Relaxed crystal structures

CaSn(AsO4)2 (C2/m), relaxed in r2SCAN:
{"group": "C2/m", "cell": {"a": 8.128, "b": 5.541, "c": 7.224, "beta": 91.36}, "sites": [["Ca", "2a", 0, 0, 0], ["Sn", "2c", 0, 0, 0.5], ["As", "4i", 0.3637, 0, 0.7288], ["O", "4i", 0.2464, 0, 0.5332], ["O", "4i", 0.2787, 0, 0.9329], ["O", "8j", 0.0158, 0.2465, 0.2842]]}

Si2As6O7 (R-3), relaxed in r2SCAN:
{"group": "R-3", "cell": {"a": 8.361, "c": 16.802}, "sites": [["As", "18f", 0.2021, 0.3042, -0.0318], ["Si", "6c", 0, 0, 0.4046], ["O", "18f", 0.3333, 0.4824, 0.041], ["O", "3b", 0, 0, 0.5]]}

As2O (Pmmn), relaxed in r2SCAN:
{"group": "Pmmn", "origin": 2, "cell": {"a": 8.32, "b": 3.607, "c": 4.506}, "sites": [["As", "4f", 0.0654, 0.25, -0.1489], ["O", "2a", 0.25, 0.25, 0.0724]]}

AgMoO2(AsO4) (P21/c), relaxed in r2SCAN:
{"group": "P2_1/n", "cell": {"a": 5.479, "b": 9.704, "c": 9.099, "beta": 88.06}, "sites": [["Ag", "4e", 0.2275, 0.5648, -0.0181], ["Mo", "4e", 0.3225, 0.3567, 0.3019], ["As", "4e", 0.8434, 0.1484, 0.2058], ["O", "4e", 0.0688, 0.2117, 0.315], ["O", "4e", 0.8814, 0.2103, 0.0346], ["O", "4e", 0.5789, 0.1981, 0.2867], ["O", "4e", 0.8542, 0.9737, 0.2167], ["O", "4e", 0.1841, 0.4943, 0.3802], ["O", "4e", 0.2838, 0.3818, 0.1158]]}

AgMoO2(AsO4) (Pbca), relaxed in r2SCAN:
{"group": "Pbca", "cell": {"a": 10.947, "b": 9.293, "c": 9.938}, "sites": [["Ag", "8c", 0.0952, 0.5632, 0.9213], ["Mo", "8c", 0.1497, 0.1841, 0.1344], ["As", "8c", 0.1303, 0.4834, 0.3385], ["O", "8c", 0.1326, 0.3068, 0.2942], ["O", "8c", 0.0116, 0.5733, 0.275], ["O", "8c", 0.2682, 0.5455, 0.2869], ["O", "8c", 0.1316, 0.4843, 0.5093], ["O", "8c", 0.0642, 0.3027, 0.0396], ["O", "8c", 0.2937, 0.219, 0.0794]]}

AgMoO2(AsO4) (Pca21), relaxed in r2SCANh:
{"group": "Pca2_1", "cell": {"a": 9.316, "b": 10.704, "c": 10.101}, "sites": [["Ag", "4a", 0.4931, 0.7853, 0.921], ["Ag", "4a", 0.3142, 0.6469, 0.1897], ["Mo", "4a", 0.1718, 0.9151, 0.1121], ["Mo", "4a", 0.8263, 0.6191, 0.8154], ["As", "4a", 0.4617, 0.8958, 0.3104], ["As", "4a", 0.5297, 0.6134, 0.618], ["O", "4a", 0.2831, 0.8914, 0.2819], ["O", "4a", 0.5422, 0.7721, 0.2429], ["O", "4a", 0.5196, 0.0326, 0.249], ["O", "4a", 0.4806, 0.9011, 0.4768], ["O", "4a", 0.2975, 0.8211, 0.0335], ["O", "4a", 0.2241, 0.0592, 0.0736], ["O", "4a", 0.7076, 0.6264, 0.6524], ["O", "4a", 0.4295, 0.7258, 0.6867], ["O", "4a", 0.4796, 0.4722, 0.6757], ["O", "4a", 0.5154, 0.621, 0.4519], ["O", "4a", 0.7124, 0.7167, 0.8964], ["O", "4a", 0.773, 0.4753, 0.8669]]}

AgMoO2(AsO4) (Pca21), relaxed in r2SCANh:
{"group": "Pca2_1", "cell": {"a": 9.803, "b": 9.386, "c": 10.851}, "sites": [["Ag", "4a", 0.9777, 0.2671, 0.095], ["Ag", "4a", 0.2376, 0.0767, 0.9286], ["Mo", "4a", 0.142, 0.9205, 0.1768], ["Mo", "4a", 0.8533, 0.5668, 0.8893], ["As", "4a", 0.3414, 0.2291, 0.17], ["As", "4a", 0.6533, 0.2709, 0.8892], ["O", "4a", 0.3073, 0.0511, 0.1691], ["O", "4a", 0.2671, 0.3086, 0.0504], ["O", "4a", 0.2901, 0.2846, 0.309], ["O", "4a", 0.5139, 0.2385, 0.1606], ["O", "4a", 0.0591, 0.0415, 0.0833], ["O", "4a", 0.0857, 0.9671, 0.3186], ["O", "4a", 0.6917, 0.4459, 0.8968], ["O", "4a", 0.7265, 0.1769, 1.0025], ["O", "4a", 0.7055, 0.2146, 0.7487], ["O", "4a", 0.4819, 0.2605, 0.8947], ["O", "4a", 0.9429, 0.4635, 0.9894], ["O", "4a", 0.9157, 0.5217, 0.7507]]}

AgMoO2(AsO4) (P212121), relaxed in r2SCANh:
{"group": "P2_12_12_1", "cell": {"a": 11.229, "b": 9.739, "c": 9.112}, "sites": [["Ag", "4a", 0.0411, 0.4965, 0.9792], ["Ag", "4a", 0.9267, 0.327, 0.2614], ["Mo", "4a", 0.2, 0.1837, 0.1379], ["Mo", "4a", 0.871, 0.797, 0.8673], ["As", "4a", 0.1873, 0.477, 0.3333], ["As", "4a", 0.8744, 0.508, 0.6502], ["O", "4a", 0.2385, 0.3148, 0.288], ["O", "4a", 0.069, 0.5226, 0.2374], ["O", "4a", 0.3078, 0.5759, 0.315], ["O", "4a", 0.1533, 0.4671, 0.5151], ["O", "4a", 0.0718, 0.268, 0.089], ["O", "4a", 0.3048, 0.2126, 0.0101], ["O", "4a", 0.9087, 0.6672, 0.7086], ["O", "4a", 0.9727, 0.3981, 0.7181], ["O", "4a", 0.7379, 0.4642, 0.7179], ["O", "4a", 0.8645, 0.5116, 0.4672], ["O", "4a", 0.9506, 0.7126, 1.0006], ["O", "4a", 0.7295, 0.7413, 0.8941]]}

AgMoO2(AsO4) (Pca21), relaxed in r2SCANh:
{"group": "Pca2_1", "cell": {"a": 10.574, "b": 10.096, "c": 9.245}, "sites": [["Ag", "4a", 0.0702, 0.6973, 0.563], ["Ag", "4a", 0.9295, 0.1066, 0.3394], ["Mo", "4a", 0.1138, 0.8837, 0.2187], ["Mo", "4a", 0.8308, 0.6002, 0.8564], ["As", "4a", 0.1807, 0.0926, 0.5139], ["As", "4a", 0.8882, 0.4098, 0.5678], ["O", "4a", 0.1453, 0.0471, 0.3391], ["O", "4a", 0.0625, 0.0425, 0.6232], ["O", "4a", 0.3162, 0.0155, 0.553], ["O", "4a", 0.1956, 0.2578, 0.5089], ["O", "4a", 0.0283, 0.8157, 0.3547], ["O", "4a", 0.2584, 0.811, 0.2431], ["O", "4a", 0.8803, 0.4397, 0.7463], ["O", "4a", 1.0129, 0.4792, 0.4908], ["O", "4a", 0.7481, 0.4502, 0.4967], ["O", "4a", 0.9122, 0.2427, 0.5547], ["O", "4a", 0.9329, 0.6974, 0.7567], ["O", "4a", 0.6902, 0.6226, 0.7787]]}

AgMoO2(AsO4) (P212121), relaxed in r2SCAN:
{"group": "P2_12_12_1", "cell": {"a": 11.178, "b": 9.752, "c": 9.134}, "sites": [["Ag", "4a", 0.0394, 0.4964, 0.98], ["Ag", "4a", 0.9256, 0.325, 0.2583], ["Mo", "4a", 0.1991, 0.1835, 0.139], ["Mo", "4a", 0.8716, 0.7965, 0.8664], ["As", "4a", 0.1863, 0.4776, 0.3345], ["As", "4a", 0.8736, 0.5076, 0.6493], ["O", "4a", 0.2381, 0.3147, 0.2889], ["O", "4a", 0.0673, 0.5241, 0.2379], ["O", "4a", 0.3084, 0.576, 0.3168], ["O", "4a", 0.1515, 0.4676, 0.5164], ["O", "4a", 0.0705, 0.2695, 0.0881], ["O", "4a", 0.3058, 0.211, 0.0112], ["O", "4a", 0.9092, 0.667, 0.7074], ["O", "4a", 0.971, 0.3968, 0.7202], ["O", "4a", 0.7348, 0.465, 0.7154], ["O", "4a", 0.8658, 0.5108, 0.4658], ["O", "4a", 0.9518, 0.7109, 0.0001], ["O", "4a", 0.7281, 0.742, 0.8935]]}
